Relaxed structures: Fr3TeSe

One point defect at a time was put into Fr3TeSe: Se-on-Te antisite (site 1 of 2); Te vacancy (site 2 of 2); Fr vacancy (site 2 of 2). The perfect cell has 30 atoms. Its lattice was held, and the atoms relaxed.

Fr3TeSe (P3), relaxed in r2SCAN:
{"group": "P3", "cell": {"a": 9.884, "c": 6.073}, "sites": [["Fr", "3d", 0.0332, 0.281, 0.5001], ["Fr", "3d", 0.4193, 0.3831, 0], ["Se", "1b", "1/3", "2/3", 0.3016], ["Se", "1b", "1/3", "2/3", 0.6984], ["Te", "1a", 0, 0, 0.0001], ["Te", "1c", "2/3", "1/3", 0.4999]]}

A neutral Se-on-Te antisite (site 1 of 2) in Fr3TeSe (P3), 30-atom cell, relaxed in r2SCAN:
{"group": "R3", "cell": {"a": 17.12, "c": 18.22}, "sites": [["Fr", "9b", 0.066, 0.5143, 0.0002], ["Fr", "9b", 0.0676, 0.516, 0.3332], ["Fr", "9b", 0.074, 0.5196, 0.6667], ["Fr", "9b", 0.1732, 0.1034, 0.8383], ["Fr", "9b", 0.1733, 0.1032, 0.1623], ["Fr", "9b", 0.1777, 0.1055, 0.4993], ["Se", "3a", 0, 0, 0.9997], ["Se", "9b", 0.0003, 0.6682, 0.7672], ["Se", "9b", 0.0022, 0.668, 0.8995], ["Te", "3a", 0, 0, 0.3321], ["Te", "3a", 0, 0, 0.6678], ["Te", "9b", 0.0004, 0.3352, 0.5001]]}

A neutral Se-on-Te antisite (site 1 of 2) in Fr3TeSe (P3), 30-atom cell, relaxed in PBEsol:
{"group": "R3", "cell": {"a": 16.831, "c": 17.624}, "sites": [["Fr", "9b", 0.0671, 0.5143, 0.0002], ["Fr", "9b", 0.0686, 0.5159, 0.3332], ["Fr", "9b", 0.0745, 0.5193, 0.6667], ["Fr", "9b", 0.1739, 0.1037, 0.8382], ["Fr", "9b", 0.174, 0.1035, 0.1623], ["Fr", "9b", 0.1784, 0.1059, 0.4993], ["Se", "3a", 0, 0, 0.9997], ["Se", "9b", 0.0003, 0.6683, 0.7649], ["Se", "9b", 0.0023, 0.6681, 0.9018], ["Te", "3a", 0, 0, 0.3322], ["Te", "3a", 0, 0, 0.6677], ["Te", "9b", 0.0004, 0.3351, 0.5001]]}

A neutral Te vacancy (site 2 of 2) in Fr3TeSe (P3), 30-atom cell, spin-polarized, relaxed in r2SCAN:
{"group": "R3", "cell": {"a": 17.12, "c": 18.22}, "sites": [["Fr", "9b", 0.066, 0.182, 0.6654], ["Fr", "9b", 0.0671, 0.1876, 0.9946], ["Fr", "9b", 0.0679, 0.1892, 0.3407], ["Fr", "9b", 0.1759, 0.7746, 0.8321], ["Fr", "9b", 0.1789, 0.7752, 0.1675], ["Fr", "9b", 0.1805, 0.7766, 0.5002], ["Se", "9b", 0.0028, 0.3354, 0.9056], ["Se", "9b", 0.0034, 0.3351, 0.761], ["Te", "3a", 0, 0, 0.498], ["Te", "3a", 0, 0, 0.8346], ["Te", "9b", 0.0004, 0.6653, 0.6665]]}

A neutral Te vacancy (site 2 of 2) in Fr3TeSe (P3), 30-atom cell, spin-polarized, relaxed in PBEsol:
{"group": "R3", "cell": {"a": 16.831, "c": 17.624}, "sites": [["Fr", "9b", 0.068, 0.1818, 0.6653], ["Fr", "9b", 0.0685, 0.1871, 0.9949], ["Fr", "9b", 0.0694, 0.189, 0.3403], ["Fr", "9b", 0.1765, 0.7758, 0.832], ["Fr", "9b", 0.1801, 0.7758, 0.1677], ["Fr", "9b", 0.1811, 0.7765, 0.5002], ["Se", "9b", 0.002, 0.3346, 0.9093], ["Se", "9b", 0.0029, 0.3343, 0.7573], ["Te", "3a", 0, 0, 0.4976], ["Te", "3a", 0, 0, 0.8347], ["Te", "9b", 0.0002, 0.6649, 0.6666]]}

A neutral Fr vacancy (site 2 of 2) in Fr3TeSe (P3), 30-atom cell, spin-polarized, relaxed in r2SCAN:
29
Lattice="-4.9422 8.5601 6.0733 -4.9422 -8.5601 6.0733 9.8843 0 6.0733" pbc="T T T"
Fr 2.627 0.184 2.965
Fr -1.622 2.109 2.965
Fr -1.027 -2.378 3.078
Te 0.075 0.154 5.94
Fr 1.78 3.734 5.852
Fr 5.88 -0.359 6.083
Te 9.862 -0.024 6.092
Fr -2.688 5.227 6.083
Fr 2.161 -3.22 6.22
Fr -3.887 -0.348 6.182
Fr -3.162 -4.848 6.271
Se 0.089 -5.883 7.867
Se 4.85 2.821 7.892
Se -4.905 2.856 7.973
Te -5.188 -2.845 9.053
Fr 2.478 0.244 9.117
Fr -1.486 2.008 9.114
Te 0.021 5.651 9.099
Fr 3.904 6.159 9.108
Fr 3.485 -6.402 9.18
Te 4.994 -2.808 9.171
Fr -7.309 0.363 9.182
Se 0.033 -5.815 10.226
Se 4.885 2.798 10.285
Se -4.887 2.871 10.367
Fr 2.074 -3.201 12.012
Fr -3.847 -0.428 12.007
Fr 1.732 3.655 12.173
Te 0.032 0.139 12.269

A neutral Fr vacancy (site 2 of 2) in Fr3TeSe (P3), 30-atom cell, spin-polarized, relaxed in PBEsol:
29
Lattice="-4.8588 8.4156 5.8746 -4.8588 -8.4156 5.8746 9.7175 0 5.8746" pbc="T T T"
Fr 2.6 0.185 2.868
Fr -1.596 2.086 2.869
Fr -1.017 -2.342 2.979
Fr 1.734 3.663 5.655
Te 0.072 0.152 5.752
Fr 5.802 -0.361 5.879
Te 9.696 -0.023 5.892
Fr -2.642 5.169 5.887
Fr 2.122 -3.146 6.019
Fr -3.803 -0.36 5.986
Fr -3.127 -4.778 6.063
Se 0.09 -5.801 7.551
Se 4.767 2.774 7.6
Se -4.818 2.803 7.679
Te -5.108 -2.798 8.749
Fr 2.448 0.242 8.82
Fr -1.462 1.988 8.816
Te 0.023 5.553 8.802
Fr 3.83 6.05 8.806
Fr 3.411 -6.287 8.878
Te 4.906 -2.757 8.879
Fr -7.174 0.35 8.882
Se 0.033 -5.718 9.922
Se 4.803 2.751 9.995
Se -4.807 2.828 10.075
Fr 2.033 -3.132 11.614
Fr -3.762 -0.439 11.613
Fr 1.682 3.586 11.783
Te 0.033 0.136 11.861
